Relaxed structures from a DFT study of the reaction SiH2I2* → SiH2I* + I* on Si-terminated tetragonal MoSi2(112) precovered with 12.1 O per nm²

They can include metastable forms and reference structures, such as a clean host or a free molecule. Learned potentials proposed many of the starting structures, and made any amorphous part.

A slab (Mo24O15Si60), relaxed in rev-vdW-DF2 with the first 48 atoms held:
99
Lattice="12.8556 0 0 -3.222 9.6417 0 0 0 27.5" pbc="T T F"
Si 3.178 3.18 6
Si 9.606 3.18 6
Si -0.039 6.394 6
Si 6.389 6.394 6
Si 3.172 9.608 6
Si 9.6 9.608 6
Si 5.609 2.397 6.673
Si 12.036 2.397 6.673
Si 2.392 5.611 6.673
Si 8.82 5.611 6.673
Si -0.825 8.825 6.673
Si 5.603 8.825 6.673
Mo 1.581 1.583 7.321
Mo 8.009 1.583 7.321
Mo 4.793 4.797 7.321
Mo 11.22 4.797 7.321
Mo 1.576 8.011 7.321
Mo 8.004 8.011 7.321
Si 3.982 0.769 7.968
Si 10.41 0.769 7.968
Si 0.765 3.983 7.968
Si 7.193 3.983 7.968
Si 3.977 7.197 7.968
Si 10.404 7.197 7.968
Si 3.196 3.199 8.641
Si 9.624 3.199 8.641
Si -0.02 6.413 8.641
Si 6.407 6.413 8.641
Si 3.191 9.627 8.641
Si 9.619 9.627 8.641
Mo 5.597 2.385 9.289
Mo 12.024 2.385 9.289
Mo 2.38 5.599 9.289
Mo 8.808 5.599 9.289
Mo -0.836 8.813 9.289
Mo 5.591 8.813 9.289
Si 1.57 1.571 9.937
Si 7.997 1.571 9.937
Si 4.781 4.785 9.937
Si 11.209 4.785 9.937
Si 1.564 7.999 9.937
Si 7.992 7.999 9.937
Si 4 0.787 10.609
Si 10.428 0.787 10.609
Si 0.784 4.001 10.609
Si 7.212 4.001 10.609
Si 3.995 7.215 10.609
Si 10.423 7.215 10.609
Mo 9.624 3.199 11.249
Mo 3.167 9.622 11.198
Mo 9.618 9.622 11.208
Mo -0.047 6.436 11.299
Mo 6.433 6.402 11.294
Mo 3.223 3.205 11.423
Si 8.814 5.601 11.887
Si -0.849 8.814 11.931
Si -0.762 2.312 11.981
Si 5.654 2.304 12.021
Si 2.339 5.626 11.997
Si 5.55 8.856 11.97
Si 8.085 1.576 12.511
Si 1.639 8.062 12.522
Si 1.625 1.657 12.627
Si 4.827 4.83 12.628
Si -1.606 4.859 12.557
Si 8.059 8.128 12.558
Mo 0.647 4.018 13.131
Mo 3.97 7.223 13.085
Mo 10.378 7.24 13.141
Mo 3.983 0.738 13.197
Mo 10.43 0.774 13.163
Mo 7.245 3.922 13.197
Si 6.414 6.267 13.744
Si 9.518 3.389 13.762
Si 3.113 3.409 14.186
Si -0.336 6.627 14.196
O 1.692 2.497 14.342
Si 9.203 5.594 14.485
Si -0.997 9.049 14.471
Si 5.726 1.922 14.595
Si -0.824 2.499 14.619
O 5.68 7.361 14.721
O 10.321 2.382 14.831
O 7.519 5.558 14.816
O 0.908 5.652 14.761
O -2.652 8.798 14.843
O 4.138 2.301 14.905
Si 2.572 6.148 14.896
O 5.573 0.319 15.015
Si 6.189 8.99 15.05
O 6.843 2.91 15.093
Si 3.393 8.623 15.11
Si 8.722 9.626 15.054
O 3.12 4.625 15.31
O -0.153 7.887 15.319
O -0.36 1.395 15.78
O 4.746 9.339 15.811
O 2.74 7.371 16.042
O 7.585 8.839 16.01
